Relaxed structures: In0.5Al0.125Ga0.375As/In0.3125Al0.6875As0.875P0.125 on InP(001)

Each layer is strained to the substrate's lattice, and an alloy is one quasirandom cell.

A superlattice of the two layers (Al18As45Ga7In23P3), relaxed in r2SCAN:
96
Lattice="8.3226 0 0 0 8.3226 0 0 0 34.4856" pbc="T T T"
In 8.281 8.289 0.745
In 4.202 0.005 0.786
Al 4.2 4.163 0.788
In 8.283 4.191 0.752
As 2.18 4.145 2.148
As 2.068 0.019 2.265
As 6.14 4.253 2.275
As 6.253 8.227 2.391
In 2.116 6.205 3.748
In 2.112 2.123 3.783
In 6.215 2.116 3.79
Ga 6.207 6.201 3.765
As 8.222 6.137 5.159
As 0.004 2.19 5.298
As 4.265 6.244 5.271
As 4.162 2.08 5.399
Ga 4.192 4.198 6.665
Ga 8.286 4.205 6.659
Al 4.194 8.29 6.674
In 8.287 8.286 6.666
As 2.078 4.264 7.958
As 6.238 4.167 8.063
As 2.185 8.216 8.057
As 6.134 0.004 8.162
Ga 2.114 6.207 9.44
In 2.113 2.11 9.462
Ga 6.209 2.115 9.469
Ga 6.213 6.216 9.452
As 0.003 6.237 10.734
As 4.163 6.133 10.837
As 8.215 2.077 10.857
As 4.271 2.184 10.963
Al 4.194 4.202 12.344
In 4.195 8.277 12.347
In 8.283 4.202 12.359
In 8.278 8.274 12.361
As 2.193 4.178 13.733
As 6.121 4.283 13.852
As 2.082 8.312 13.855
As 6.229 8.202 13.973
In 2.133 2.122 15.33
In 6.191 2.116 15.329
In 2.122 6.205 15.376
Ga 6.195 6.202 15.379
As 0.001 2.195 16.802
As 8.214 6.128 16.766
As 4.268 6.236 16.919
As 4.163 2.081 16.975
Al 8.29 4.163 18.218
In 8.286 8.319 18.208
Al 4.193 4.168 18.284
Al 4.2 8.313 18.281
As 2.05 4.196 19.527
As 6.274 4.07 19.637
As 2.158 8.294 19.621
As 6.166 0.089 19.746
In 2.058 2.108 21.104
Al 6.258 2.113 21.128
In 2.018 6.219 21.178
In 6.293 6.209 21.159
As 4.255 2.189 22.534
As 8.224 2.073 22.622
As 4.163 6.147 22.636
P 8.308 6.25 22.721
In 4.211 0.027 24.015
Al 4.177 4.146 23.986
Al 8.303 4.191 23.951
Al 8.265 8.293 23.992
As 2.081 4.154 25.296
As 6.241 4.165 25.325
As 1.973 0.001 25.398
P 6.351 8.317 25.421
Al 6.258 2.059 26.646
Al 2.074 2.103 26.677
Al 2.081 6.214 26.692
Al 6.251 6.261 26.661
As 4.173 2.068 28.004
As 8.317 2.179 27.975
As 8.309 6.145 28.007
As 4.184 6.252 28.037
Al 4.178 0.012 29.401
In 8.309 0.019 29.439
Al 4.187 4.148 29.37
Al 8.301 4.143 29.412
As 2.09 4.156 30.678
As 2.199 0.001 30.82
As 6.235 4.065 30.768
As 6.123 0.094 30.89
In 2.122 2.123 32.317
Al 6.204 2.117 32.275
In 2.078 6.197 32.306
In 6.244 6.206 32.292
As 8.205 2.083 33.685
P 8.318 6.238 33.742
As 4.289 2.196 33.811
As 4.167 6.133 33.859
